Relaxed point defects in Na3TaSe4 (P-421c)

Each is one defect in a periodic cell, named by the atoms that it adds and removes. Nearby atoms may have rearranged, and its site needn't be the most stable one. Unless it was free, the lattice is the bulk crystal's, which may come from another functional.

One Se vacancy (Na18Se23Ta6, charge +2), loosely relaxed in r2SCAN+rVV10:
47
Lattice="7.3373 -7.3373 0 7.3373 0 -7.5868 7.3373 7.3373 7.5868" pbc="T T T"
Se 13.072 -6.177 -5.155
Se 8.95 -1.222 -5.114
Na 14.653 -3.797 -4.47
Na 10.831 -3.672 -4.076
Ta 7.35 0.02 -3.792
Na 11.183 3.759 -3.589
Na 3.706 -0.213 -3.469
Na 11.003 0.121 -3.347
Se 8.781 -5.755 -2.592
Se 13.461 -1.537 -2.465
Se 8.501 1.681 -2.47
Se 6.155 -1.47 -2.351
Se 12.339 2.193 -1.487
Se 17.229 -2.037 -1.377
Se 9.822 -2.014 -1.335
Na 7.301 -3.782 -0.817
Na 14.752 3.733 -0.59
Na 14.846 -3.562 -0.53
Na 7.716 -0.039 -0.106
Na 15.007 0.126 -0.053
Ta 11.086 3.678 -0.049
Na 11.427 0.154 0.307
Na 3.735 -0.233 0.533
Na 18.456 -0.033 0.495
Ta 10.238 -2.841 0.835
Se 9.432 -5.033 1.155
Se 16.776 2.397 1.19
Se 12.538 -2.653 1.315
Se 5.303 -2.604 1.299
Se 9.545 2.361 1.257
Se 12.625 4.849 1.369
Se 5.885 1.092 2.231
Se 16.285 -1.314 2.308
Se 13.236 1.153 2.337
Se 9.142 -1.339 2.479
Na 14.678 3.649 3.146
Na 7.391 3.65 3.22
Ta 7.357 -0.076 3.695
Ta 14.824 -0.017 3.707
Na 11.006 3.582 3.695
Na 11.211 0.008 4.305
Se 8.543 1.529 4.988
Se 13.614 -1.554 5.11
Se 12.261 2.011 6.097
Se 9.891 5.2 6.136
Ta 11.067 3.587 7.467
Na 7.384 7.327 7.546

One Se vacancy (Na18Se23Ta6, charge +1, atomic moments summing to 0.6 μB), loosely relaxed in r2SCAN+rVV10:
47
Lattice="7.3373 -7.3373 0 7.3373 0 -7.5868 7.3373 7.3373 7.5868" pbc="T T T"
Se 13.056 -6.168 -5.122
Se 8.934 -1.223 -5.118
Na 14.681 -3.762 -4.448
Na 10.859 -3.581 -3.997
Ta 7.351 0.026 -3.779
Na 11.167 3.69 -3.636
Na 3.7 -0.205 -3.462
Na 11.05 0.061 -3.311
Se 8.772 -5.755 -2.603
Se 13.486 -1.619 -2.506
Se 8.501 1.676 -2.452
Se 6.139 -1.471 -2.359
Se 12.357 2.169 -1.477
Se 17.263 -2.05 -1.392
Se 9.783 -1.991 -1.345
Na 7.325 -3.746 -0.794
Na 14.82 -3.547 -0.581
Na 14.768 3.718 -0.611
Na 14.955 0.102 -0.12
Ta 11.108 3.67 -0.055
Na 7.417 -7.304 -0.04
Na 7.714 -0.075 -0.048
Na 11.386 0.131 0.317
Na 18.452 -0.024 0.493
Na 3.729 -0.168 0.587
Ta 10.256 -2.851 0.849
Se 9.345 -5.033 1.15
Se 9.547 2.373 1.236
Se 16.783 2.417 1.212
Se 5.299 -2.593 1.301
Se 12.573 -2.649 1.29
Se 12.637 4.85 1.373
Se 5.857 1.085 2.215
Se 16.281 -1.31 2.298
Se 13.223 1.16 2.344
Se 9.13 -1.354 2.447
Na 7.365 3.589 3.173
Na 14.681 3.645 3.163
Ta 7.398 -0.076 3.674
Ta 14.819 -0.015 3.698
Na 10.986 3.569 3.703
Na 11.182 -0.012 4.295
Se 8.595 1.546 4.98
Se 13.624 -1.546 5.117
Se 12.274 2.03 6.106
Se 9.897 5.23 6.158
Ta 11.071 3.601 7.478

One Na vacancy (Na17Se24Ta6, charge -1), relaxed in r2SCAN+rVV10:
47
Lattice="7.3373 -7.3373 0 7.3373 0 -7.5868 7.3373 7.3373 7.5868" pbc="T T T"
Se 13.083 -6.123 -5.079
Se 8.958 -1.238 -5.062
Na 14.661 -3.674 -4.339
Na 10.935 -3.735 -3.819
Ta 7.341 -0.018 -3.769
Na 3.698 -0.015 -3.259
Na 10.985 -0.001 -3.21
Se 8.573 -5.721 -2.545
Se 6.186 -1.621 -2.407
Se 13.487 -1.578 -2.43
Se 8.509 1.55 -2.362
Se 17.179 -2.065 -1.358
Se 12.163 -5.303 -1.3
Se 9.8 -2.124 -1.306
Se 12.216 2.11 -1.328
Na 14.672 -3.674 -0.581
Na 7.348 -3.944 -0.493
Na 14.671 3.943 -0.515
Na 7.238 -0.085 0.015
Na 14.73 0.08 -0.024
Ta 10.985 3.669 0.022
Ta 11.025 -3.676 0.05
Na 3.396 -0.002 0.522
Na 11.002 -0.005 0.547
Na 18.574 0.012 0.522
Se 5.231 -2.493 1.315
Se 12.656 -2.441 1.309
Se 9.384 2.455 1.344
Se 16.745 2.482 1.25
Se 9.507 -4.798 1.532
Se 12.526 4.821 1.454
Se 8.92 -1.167 2.44
Se 16.272 -1.156 2.359
Se 5.721 1.178 2.426
Se 13.1 1.186 2.382
Na 7.349 3.695 3.192
Na 14.683 3.655 3.222
Ta 14.688 0.002 3.749
Ta 7.321 0.018 3.785
Na 10.992 3.63 3.775
Na 3.784 3.732 3.835
Na 11.016 0.012 4.341
Se 13.474 -1.613 5.049
Se 8.485 1.627 5.131
Se 12.182 2.086 6.133
Se 9.846 5.248 6.11
Ta 11.005 3.671 7.495

One Ta vacancy (Na18Se24Ta5, charge -5), relaxed in r2SCAN+rVV10:
47
Lattice="7.3373 -7.3373 0 7.3373 0 -7.5868 7.3373 7.3373 7.5868" pbc="T T T"
Ta 11.019 -3.601 -7.14
Se 12.291 -5.402 -5.206
Se 9.825 -1.931 -5.237
Na 7.389 0.119 -4.658
Na 14.472 -3.713 -4.497
Na 17.944 -3.779 -3.666
Na 10.896 -3.78 -3.461
Na 3.823 -0.049 -3.322
Na 10.855 -0.036 -3.304
Se 6.103 -1.799 -3.058
Se 8.61 1.728 -2.573
Se 8.575 -5.769 -2.55
Se 13.488 -1.53 -2.36
Se 12.28 2.13 -1.353
Se 12.205 -5.304 -1.264
Se 17.193 -1.977 -1.302
Se 9.771 -2.155 -1.236
Na 7.023 -3.749 -1.133
Na 7.156 -0.252 -0.991
Na 14.816 -3.805 -0.693
Na 14.807 3.979 -0.665
Na 14.655 0.211 -0.087
Ta 11.093 3.743 -0.021
Ta 10.948 -3.779 0.098
Na 3.707 -0.125 0.547
Na 10.854 0.05 0.537
Na 18.361 0.139 0.617
Se 5.77 -2.258 0.895
Se 16.323 2.267 0.984
Se 12.699 5.003 1.188
Se 9.382 -5.037 1.384
Se 12.518 -2.569 1.446
Se 9.602 2.608 1.509
Se 16.209 -1.224 2.352
Se 12.988 1.148 2.408
Se 5.793 1.177 2.401
Se 9.068 -1.238 2.566
Na 14.889 3.717 2.957
Na 7.327 3.666 3.213
Ta 7.347 -0.034 3.749
Ta 14.679 0.015 3.706
Na 11.306 3.76 3.979
Na 11.036 0.086 4.446
Se 13.49 -1.577 5.039
Se 8.478 1.62 5.038
Se 11.924 2.1 6.315
Se 10.01 5.194 6.273

Se in place of one Na atom (Na17Se25Ta6, charge +1), loosely relaxed in r2SCAN+rVV10:
48
Lattice="7.3373 -7.3373 0 7.3373 0 -7.5868 7.3373 7.3373 7.5868" pbc="T T T"
Ta 11.046 -3.71 -7.572
Se 13.163 -6.192 -5.226
Se 8.985 -1.29 -5.07
Se 13.239 -3.751 -4.256
Na 17.835 -3.561 -3.78
Ta 7.408 -0.055 -3.743
Na 10.458 -3.633 -3.564
Na 11.038 0.1 -3.268
Na 3.712 0.058 -3.215
Se 13.41 -1.59 -2.583
Se 8.537 1.562 -2.451
Se 8.548 -5.702 -2.439
Se 6.176 -1.562 -2.335
Se 12.128 2.205 -1.453
Se 12.228 -5.172 -1.442
Se 17.084 -1.986 -1.277
Se 9.85 -1.99 -1.241
Na 14.684 -3.675 -0.628
Na 7.521 -3.714 -0.533
Na 14.633 3.641 -0.531
Ta 11.075 -3.643 0.025
Na 0.17 -0.042 -0.027
Na 7.593 0.014 0.012
Ta 10.993 3.732 0.003
Na 14.807 -0.152 0.078
Na 18.373 -0.012 0.534
Na 3.764 0.083 0.573
Na 11.108 0.06 0.573
Se 5.54 -2.523 1.27
Se 9.526 -4.908 1.351
Se 12.682 -2.46 1.355
Se 16.835 2.44 1.371
Se 9.451 2.491 1.36
Se 12.606 4.901 1.382
Se 5.88 1.15 2.283
Se 13.195 1.15 2.361
Se 9.04 -1.172 2.457
Se 16.358 -1.237 2.553
Na 14.509 3.637 3.244
Na 7.233 3.655 3.262
Ta 7.408 0.006 3.728
Ta 14.727 -0.004 3.811
Na 10.889 3.76 3.774
Na 11.038 0.014 4.339
Se 13.535 -1.526 5.222
Se 8.47 1.588 5.192
Se 12.164 2.109 6.152
Se 9.905 5.316 6.369

Se in place of one Na atom (Na17Se25Ta6, charge +3), relaxed in r2SCAN+rVV10:
48
Lattice="7.3373 -7.3373 0 7.3373 0 -7.5868 7.3373 7.3373 7.5868" pbc="T T T"
Ta 11.179 -3.824 -7.565
Se 13.208 -5.931 -5.222
Se 9.005 -1.171 -5.13
Se 14.663 -3.659 -5.006
Ta 7.445 0.122 -3.835
Ta 14.538 -0.052 -3.717
Na 10.916 -3.531 -3.61
Na 11.087 3.596 -3.556
Na 3.639 0.031 -3.358
Na 10.995 0.109 -3.136
Se 8.526 1.87 -2.614
Se 8.588 -5.822 -2.472
Se 13.363 -1.7 -2.461
Se 6.167 -1.295 -2.42
Se 15.862 1.439 -2.4
Se 17.155 -2.168 -1.334
Se 9.719 -1.848 -1.281
Se 12.264 2.064 -1.258
Se 11.936 -5.126 -1.155
Na 7.304 -3.657 -1.093
Na 14.64 -3.598 -0.47
Na 14.731 3.654 -0.515
Na 7.499 0.161 -0.003
Ta 10.81 -3.46 0.102
Na 14.679 0.021 0.076
Ta 11.005 3.629 0.07
Na 18.263 -0.099 0.488
Na 11.089 0.069 0.615
Na 3.706 -0.015 0.692
Se 8.961 -4.841 1.148
Se 5.694 -2.463 1.096
Se 9.391 2.359 1.373
Se 12.552 4.899 1.438
Se 16.962 2.465 1.487
Se 12.362 -2.455 1.584
Se 16.249 -1.28 2.401
Se 8.732 -1.413 2.48
Se 5.696 1.204 2.48
Se 13.123 1.154 2.457
Na 14.682 3.648 3.065
Na 7.351 3.606 3.274
Na 10.997 3.557 3.746
Ta 14.7 -0.078 3.786
Na 11.078 -0.198 4.339
Se 13.574 -1.679 5.189
Se 12.185 1.921 6.162
Se 10.085 5.201 6.35
Na 14.616 -0.057 7.494

Se in place of one Na atom (Na17Se25Ta6, charge -1), loosely relaxed in r2SCAN+rVV10:
48
Lattice="7.3373 -7.3373 0 7.3373 0 -7.5868 7.3373 7.3373 7.5868" pbc="T T T"
Se 13.942 -6.639 -6.202
Se 9.151 -1.361 -4.992
Na 14.77 -3.583 -4.361
Se 12.757 -5.714 -4.32
Ta 7.404 -0.054 -3.894
Na 10.834 -3.527 -3.789
Na 3.548 -0.153 -3.173
Na 11.044 0.036 -3.237
Se 6.192 -1.652 -2.572
Se 8.54 -5.772 -2.526
Se 13.492 -1.57 -2.494
Se 8.55 1.475 -2.425
Se 17.148 -2.058 -1.369
Se 12.215 2.109 -1.388
Se 12.154 -5.316 -1.326
Se 9.786 -2.12 -1.26
Na 14.681 -3.729 -0.664
Na 7.372 -4.067 -0.455
Na 14.65 3.887 -0.524
Na 7.272 -0.218 -0.078
Na 14.8 0.027 -0.055
Ta 11.084 -3.652 0.045
Ta 10.962 3.639 -0.024
Na 11.04 0.004 0.509
Na 18.542 -0.023 0.506
Na 3.427 -0.024 0.556
Se 5.326 -2.524 1.19
Se 12.76 -2.408 1.228
Se 16.79 2.423 1.224
Se 9.359 2.414 1.279
Se 12.488 4.737 1.441
Se 9.65 -4.757 1.597
Se 5.772 1.153 2.332
Se 13.135 1.161 2.336
Se 8.982 -1.16 2.423
Se 16.293 -1.198 2.378
Na 7.343 3.669 3.134
Na 14.684 3.598 3.199
Ta 7.346 0.018 3.732
Ta 14.677 -0.036 3.736
Na 10.866 3.615 3.739
Na 11.203 -3.515 3.834
Na 10.995 0.016 4.326
Se 13.433 -1.647 5.018
Se 8.475 1.645 5.088
Se 12.147 2.105 6.03
Se 9.773 5.232 6.155
Ta 11.016 3.651 7.459

Se in place of one Na atom (Na17Se25Ta6, charge -3), relaxed in r2SCAN+rVV10:
48
Lattice="7.3373 -7.3373 0 7.3373 0 -7.5868 7.3373 7.3373 7.5868" pbc="T T T"
Se 7.322 -0.095 -6.855
Se 12.805 -5.668 -4.744
Se 9.382 -1.465 -4.628
Na 14.674 -3.551 -4.28
Ta 7.364 0.005 -4.249
Na 10.971 -3.7 -3.63
Na 3.683 0.034 -3.285
Na 11.014 0.136 -3.111
Se 6.11 -1.569 -2.901
Se 8.547 -5.773 -2.592
Se 8.402 1.492 -2.539
Se 13.496 -1.51 -2.402
Se 17.149 -2.082 -1.432
Se 12.236 2.072 -1.338
Se 9.707 -2.247 -1.157
Se 12.052 -5.437 -1.126
Na 14.599 -3.783 -0.723
Na 7.066 -0.271 -0.361
Na 14.816 4.567 -0.229
Na 7.265 -4.68 -0.082
Na 14.904 0.269 -0.066
Ta 10.892 3.598 -0.065
Ta 11.027 -3.713 0.181
Na 10.978 -0.05 0.516
Na 2.905 -0.054 0.571
Na 19.117 0.119 0.591
Se 5.407 -2.417 1.013
Se 16.744 2.578 1.135
Se 9.252 2.383 1.207
Se 12.736 -2.413 1.258
Se 12.352 4.668 1.453
Se 9.614 -4.737 1.814
Se 16.277 -1.132 2.278
Se 13.091 1.187 2.344
Se 8.92 -1.146 2.426
Se 5.728 1.183 2.423
Na 7.369 3.686 3.108
Na 14.764 3.643 3.234
Ta 14.675 -0.03 3.681
Na 10.906 3.557 3.698
Ta 7.334 0.052 3.762
Na 3.909 3.763 3.912
Na 10.98 -0.015 4.34
Se 13.459 -1.668 4.96
Se 8.531 1.692 5.037
Se 12.157 2.095 5.989
Se 9.917 5.242 5.955
Ta 11.065 3.707 7.388

Se in place of one Na atom (Na17Se25Ta6, charge +2, atomic moments summing to 0.6 μB), relaxed in r2SCAN+rVV10:
48
Lattice="7.3373 -7.3373 0 7.3373 0 -7.5868 7.3373 7.3373 7.5868" pbc="T T T"
Se 12.531 -2.466 -6.091
Se 13.3 -6.039 -5.29
Se 14.605 -3.666 -5.282
Se 9.035 -1.265 -5.079
Ta 7.452 0.012 -3.792
Ta 14.546 0.002 -3.758
Na 10.95 3.602 -3.668
Na 10.971 -3.606 -3.638
Na 3.659 0.031 -3.277
Na 10.999 0.054 -3.168
Se 8.566 1.618 -2.463
Se 8.551 -5.773 -2.391
Se 6.154 -1.463 -2.418
Se 13.395 -1.462 -2.294
Se 17.174 -2.09 -1.371
Se 12.183 -5.207 -1.283
Se 9.78 -2.05 -1.255
Se 12.25 2.118 -1.311
Na 7.329 -3.664 -0.77
Na 14.704 -3.58 -0.626
Na 14.662 3.662 -0.534
Na 7.364 0.219 -0.037
Ta 18.316 3.581 0.028
Ta 11.001 3.671 0.025
Ta 11.012 -3.609 0.066
Na 14.735 0.064 0.056
Na 18.35 -0.062 0.515
Na 3.678 0.019 0.544
Na 11.087 0.043 0.533
Se 9.399 2.405 1.324
Se 16.752 2.381 1.364
Se 12.559 4.884 1.423
Se 9.438 -4.919 1.451
Se 12.526 -2.428 1.468
Se 8.62 -1.392 2.348
Se 16.284 -1.222 2.456
Se 5.645 1.22 2.471
Se 13.105 1.174 2.474
Na 14.648 3.647 3.218
Na 7.333 3.661 3.207
Na 10.956 3.6 3.736
Ta 14.701 -0.026 3.814
Na 11.08 -0.108 4.337
Se 8.587 1.536 5.047
Se 13.54 -1.619 5.182
Se 12.186 2.08 6.224
Se 9.874 5.252 6.322
Na 7.399 7.206 7.532

Se in place of one Na atom (Na17Se25Ta6, charge -2, atomic moments summing to 0.6 μB), loosely relaxed in r2SCAN+rVV10:
48
Lattice="7.3373 -7.3373 0 7.3373 0 -7.5868 7.3373 7.3373 7.5868" pbc="T T T"
Se 7.398 -0.079 -6.654
Se 12.816 -5.794 -4.888
Se 9.277 -1.46 -4.798
Na 14.696 -3.577 -4.314
Ta 7.327 0.007 -4.084
Na 10.975 -3.706 -3.726
Na 3.655 -0.01 -3.301
Na 11.022 0.096 -3.177
Se 6.138 -1.571 -2.72
Se 8.56 -5.78 -2.555
Se 13.487 -1.54 -2.464
Se 8.417 1.51 -2.51
Se 17.171 -2.055 -1.402
Se 12.215 2.079 -1.341
Se 12.107 -5.344 -1.238
Se 9.756 -2.164 -1.247
Na 14.635 -3.703 -0.685
Na 14.758 4.451 -0.258
Na 7.119 -0.225 -0.184
Na 7.294 -4.575 -0.145
Na 14.836 0.234 -0.055
Ta 10.91 3.614 -0.039
Ta 11.053 -3.654 0.1
Na 3.16 0.007 0.525
Na 10.987 -0.018 0.514
Na 18.931 -0.009 0.483
Se 5.339 -2.451 1.1
Se 12.745 -2.382 1.235
Se 9.265 2.405 1.225
Se 16.742 2.523 1.159
Se 12.376 4.679 1.497
Se 9.643 -4.707 1.718
Se 16.263 -1.147 2.311
Se 8.922 -1.146 2.397
Se 5.723 1.186 2.385
Se 13.097 1.189 2.374
Na 7.351 3.686 3.132
Na 14.705 3.616 3.276
Ta 7.327 0.043 3.734
Ta 14.673 -0.031 3.716
Na 10.873 3.54 3.721
Na 3.921 3.795 3.872
Na 10.974 -0.004 4.311
Se 13.444 -1.66 4.999
Se 8.501 1.668 5.048
Se 12.166 2.08 6.019
Se 9.88 5.232 6.005
Ta 11.037 3.678 7.413

Se in place of one Ta atom (Na18Se25Ta5, charge +1), relaxed in r2SCAN+rVV10:
48
Lattice="7.3373 -7.3373 0 7.3373 0 -7.5868 7.3373 7.3373 7.5868" pbc="T T T"
Se 9.211 -2.234 -5.592
Se 13.206 -6.057 -5.26
Na 14.82 -3.654 -4.347
Se 7.352 0.039 -3.853
Na 11.245 -3.452 -3.691
Na 10.945 -7.151 -3.437
Na 11.032 0.009 -3.164
Se 13.474 -1.604 -2.49
Se 8.545 1.564 -2.476
Se 8.422 -5.744 -2.368
Se 5.991 -1.271 -2.438
Se 15.871 1.554 -2.342
Se 12.207 -5.148 -1.471
Se 17.189 -2.269 -1.463
Se 9.716 -2.096 -1.353
Se 12.203 1.937 -1.238
Na 14.647 -3.655 -0.585
Na 14.668 3.685 -0.571
Na 7.373 -3.775 -0.425
Ta 10.982 -3.671 -0.034
Na 7.446 -0.02 -0.008
Na 14.338 0.001 -0.043
Ta 11 3.589 0.031
Na 14.68 7.275 -0.02
Ta 3.692 -3.404 0.098
Na 3.889 0.077 0.328
Na 18.376 -0.226 0.489
Na 10.912 -0.02 0.658
Se 5.498 -2.284 1.204
Se 9.521 -5.026 1.346
Se 12.561 -2.446 1.316
Se 9.326 2.496 1.365
Se 12.538 4.832 1.404
Se 16.717 2.724 1.576
Se 16.131 -0.868 2.223
Se 8.941 -1.176 2.46
Se 5.774 1.259 2.469
Se 12.865 1.295 2.654
Na 7.363 3.744 3.175
Na 14.409 3.732 3.558
Na 3.792 3.54 3.746
Ta 7.35 0.025 3.803
Ta 14.573 0.07 3.806
Na 10.938 3.477 3.776
Na 10.959 -0.09 4.452
Se 13.534 -1.65 5.133
Se 10.004 5.267 5.979
Se 12.08 2.046 6.615

Se in place of one Ta atom (Na18Se25Ta5, charge -3), relaxed in r2SCAN+rVV10:
48
Lattice="7.3373 -7.3373 0 7.3373 0 -7.5868 7.3373 7.3373 7.5868" pbc="T T T"
Ta 10.809 -3.42 -7.34
Na 7.624 -0.58 -7.108
Se 9.677 -1.786 -5.266
Se 12.84 -5.905 -5.033
Na 14.787 -3.816 -4.171
Se 7.037 -0.211 -4.175
Na 18.241 -3.594 -3.703
Na 11.306 -3.498 -3.686
Na 10.769 0.104 -3.268
Na 3.564 0.108 -3.234
Se 5.911 -1.67 -2.647
Se 8.442 -5.774 -2.385
Se 13.438 -1.577 -2.443
Se 9.055 2.171 -2.035
Se 12.194 -5.242 -1.323
Se 9.712 -2.151 -1.296
Se 17.15 -1.826 -1.231
Se 12.372 1.909 -1.238
Na 7.426 0.067 -0.759
Na 7.217 -3.835 -0.643
Na 14.627 3.591 -0.645
Na 14.653 -3.546 -0.509
Ta 10.813 3.513 -0.203
Na 14.792 0.131 -0.04
Ta 10.913 -3.739 0.051
Na 3.83 -0.043 0.608
Na 10.949 0.001 0.574
Na 18.491 0.036 0.582
Se 12.549 4.756 1.118
Se 5.546 -2.494 1.186
Se 16.588 2.256 1.195
Se 9.391 -5.029 1.392
Se 12.476 -2.52 1.414
Se 9.503 2.549 1.57
Se 5.801 1.201 2.362
Se 8.971 -1.25 2.467
Se 16.172 -1.194 2.457
Se 13.014 1.184 2.5
Na 14.819 3.754 3.046
Na 7.306 3.672 3.242
Ta 7.319 -0.044 3.731
Na 11.175 3.837 3.731
Ta 14.602 -0.011 3.833
Na 10.971 0.115 4.442
Se 8.481 1.588 5.044
Se 13.381 -1.613 5.143
Se 9.691 5.378 6.242
Se 11.911 2.358 6.269

Se in place of one Ta atom (Na18Se25Ta5, charge -5), loosely relaxed in r2SCAN+rVV10:
48
Lattice="7.3373 -7.3373 0 7.3373 0 -7.5868 7.3373 7.3373 7.5868" pbc="T T T"
Ta 10.905 -3.637 -7.245
Se 9.72 -2.023 -5.297
Se 12.439 -5.53 -5.119
Na 7.302 -0.15 -4.76
Na 14.477 -3.59 -4.54
Na 10.744 -4.015 -3.574
Na 11.155 -0.219 -3.635
Na 3.804 -0.172 -3.378
Se 6.024 -1.94 -3.043
Se 8.506 -5.912 -2.476
Se 13.501 -1.503 -2.474
Se 8.833 0.647 -2.318
Se 9.061 3.029 -2.24
Se 12.305 2.063 -1.358
Se 12.199 -5.415 -1.269
Se 9.648 -2.485 -1.319
Se 17.134 -1.606 -1.214
Na 6.973 -3.821 -1.068
Na 6.747 -0.403 -0.775
Na 14.68 3.858 -0.675
Na 14.531 -3.646 -0.348
Na 14.626 0.204 -0.154
Ta 10.884 3.73 -0.25
Ta 10.928 -3.893 0.094
Na 10.552 0.079 0.125
Na 3.49 -0.183 0.462
Na 18.451 0.123 0.687
Se 5.619 -2.305 0.941
Se 16.325 2.197 1.003
Se 12.565 4.897 1.056
Se 12.469 -2.448 1.263
Se 9.526 2.609 1.412
Se 9.479 -5.081 1.591
Se 16.164 -1.221 2.342
Se 5.849 1.245 2.29
Se 9.047 -1.173 2.425
Se 12.962 1.137 2.408
Na 14.757 3.612 2.92
Na 7.415 3.687 3.18
Ta 14.6 -0.054 3.708
Ta 7.379 0.017 3.672
Na 3.92 3.682 3.688
Na 11.268 3.639 3.865
Na 11.006 0.083 4.38
Se 13.379 -1.711 4.951
Se 8.506 1.665 4.966
Se 9.877 5.108 6.187
Se 11.901 2.072 6.32

Se in place of one Ta atom (Na18Se25Ta5, charge -2, atomic moments summing to 0.6 μB), loosely relaxed in r2SCAN+rVV10:
48
Lattice="7.3373 -7.3373 0 7.3373 0 -7.5868 7.3373 7.3373 7.5868" pbc="T T T"
Na 7.451 -0.128 -7.409
Se 12.554 -2.625 -6.194
Se 13.101 -6.096 -5.207
Se 9.156 -1.396 -5.17
Na 14.708 -3.872 -4.079
Se 7.225 -0.256 -3.91
Na 10.903 -3.498 -3.771
Na 18.145 -3.588 -3.733
Na 3.682 0.086 -3.309
Na 10.847 0.189 -3.232
Se 13.409 -1.544 -2.452
Se 8.514 -5.729 -2.426
Se 5.907 -1.701 -2.428
Se 9.037 2.145 -2.033
Se 12.194 -5.189 -1.431
Se 9.742 -2.07 -1.295
Se 12.404 2.014 -1.299
Se 17.162 -1.84 -1.247
Na 7.286 -3.676 -0.533
Na 14.659 -3.539 -0.514
Na 7.469 0.215 -0.466
Na 14.655 3.667 -0.532
Ta 10.832 3.529 -0.183
Na 14.802 0.11 -0.056
Ta 10.961 -3.696 0
Ta 18.285 3.61 -0.008
Na 3.747 -0.075 0.539
Na 10.992 0.017 0.521
Na 18.492 -0.07 0.593
Se 12.514 4.727 1.22
Se 9.427 -4.966 1.337
Se 16.722 2.317 1.287
Se 12.527 -2.524 1.404
Se 9.501 2.479 1.538
Se 5.834 1.114 2.263
Se 13.115 1.141 2.423
Se 8.931 -1.322 2.464
Se 16.255 -1.233 2.488
Na 14.617 3.71 3.141
Na 7.278 3.635 3.267
Ta 7.332 -0.053 3.73
Na 11.063 3.845 3.73
Ta 14.679 -0.012 3.823
Na 10.976 0.038 4.324
Se 8.504 1.584 5.048
Se 13.468 -1.563 5.196
Se 12.154 2.107 6.16
Se 9.766 5.227 6.24

Se in place of one Ta atom (Na18Se25Ta5, charge -4, atomic moments summing to 0.6 μB), loosely relaxed in r2SCAN+rVV10:
48
Lattice="7.3373 -7.3373 0 7.3373 0 -7.5868 7.3373 7.3373 7.5868" pbc="T T T"
Se 9.83 -2.03 -5.378
Se 12.583 -5.601 -5.121
Na 14.464 -3.552 -4.57
Na 7.329 -0.107 -4.521
Na 10.817 -4.084 -3.652
Na 11.167 -0.234 -3.644
Na 3.905 -0.194 -3.4
Se 6.116 -1.988 -2.686
Se 8.557 -5.964 -2.482
Se 13.489 -1.515 -2.512
Se 8.938 0.636 -2.225
Se 9.106 3.02 -2.238
Se 9.699 -2.507 -1.432
Se 12.259 -5.409 -1.275
Se 12.339 2.11 -1.298
Se 17.162 -1.588 -1.198
Na 7.138 -4.059 -0.737
Na 14.549 3.907 -0.594
Na 14.563 -3.5 -0.38
Na 6.965 -0.17 -0.398
Na 14.636 0.197 -0.184
Ta 10.871 3.741 -0.205
Ta 10.936 -3.885 0.037
Ta 18.079 3.679 0.109
Na 3.253 -0.133 0.212
Na 10.713 0.037 0.157
Se 5.385 -2.2 0.71
Na 18.484 0.133 0.693
Se 16.281 2.235 0.987
Se 12.418 -2.411 1.249
Se 12.507 4.886 1.245
Se 9.485 2.577 1.385
Se 9.401 -5.05 1.489
Se 8.896 -1.16 2.268
Se 16.094 -1.196 2.277
Se 5.775 1.287 2.314
Se 12.962 1.188 2.442
Na 14.786 3.586 3.081
Na 7.435 3.7 3.207
Ta 7.332 0.034 3.64
Ta 14.572 -0.066 3.718
Na 3.965 3.573 3.66
Na 11.333 3.624 3.81
Na 10.952 0.034 4.286
Se 13.325 -1.712 4.943
Se 8.51 1.626 4.938
Se 9.688 5.028 5.979
Se 11.92 2.06 6.289

Na in place of one Se atom (Na19Se23Ta6, charge +3), loosely relaxed in r2SCAN+rVV10:
48
Lattice="7.3373 -7.3373 0 7.3373 0 -7.5868 7.3373 7.3373 7.5868" pbc="T T T"
Se 12.426 -2.627 -6.205
Se 13.193 -6.109 -5.385
Se 9.089 -0.916 -5.372
Na 14.179 -3.62 -4.165
Na 10.553 -3.845 -3.993
Ta 7.485 0.202 -3.98
Ta 14.541 -0.001 -3.789
Na 3.715 -0.153 -3.5
Na 11.401 3.755 -3.243
Na 10.943 -0.019 -3.036
Se 8.782 1.982 -2.941
Se 6.369 -1.259 -2.404
Se 8.527 -5.75 -2.339
Se 13.546 -1.503 -2.043
Se 12.174 -5.121 -1.553
Se 9.687 -2.134 -1.29
Se 17.25 -2.123 -1.241
Se 12.26 1.999 -1.091
Ta 11.877 -2.887 -0.835
Na 6.984 -3.667 -0.744
Na 7.674 3.542 -0.599
Na 14.604 3.748 -0.571
Ta 18.192 3.587 -0.057
Na 14.621 7.166 -0.108
Na 4.184 -0.35 -0.032
Na 7.676 0.038 -0.024
Na 14.673 0.33 0.219
Ta 11.013 3.621 0.181
Na 18.295 -0.025 0.57
Na 10.993 0 0.893
Se 16.511 2.467 1.259
Se 9.337 2.369 1.414
Se 12.275 -2.733 1.489
Se 12.489 4.877 1.592
Na 2.739 2.197 1.751
Se 16.132 -1.138 2.369
Se 8.696 -1.344 2.505
Se 5.515 1.067 2.477
Se 12.991 1.184 2.597
Na 7.398 3.743 3.188
Na 14.534 3.686 3.252
Na 10.924 3.465 3.831
Ta 14.644 0.005 3.868
Na 10.93 -0.075 4.441
Se 8.443 1.592 5.016
Se 13.471 -1.645 5.17
Se 9.821 5.188 6.066
Se 12.05 1.984 6.215
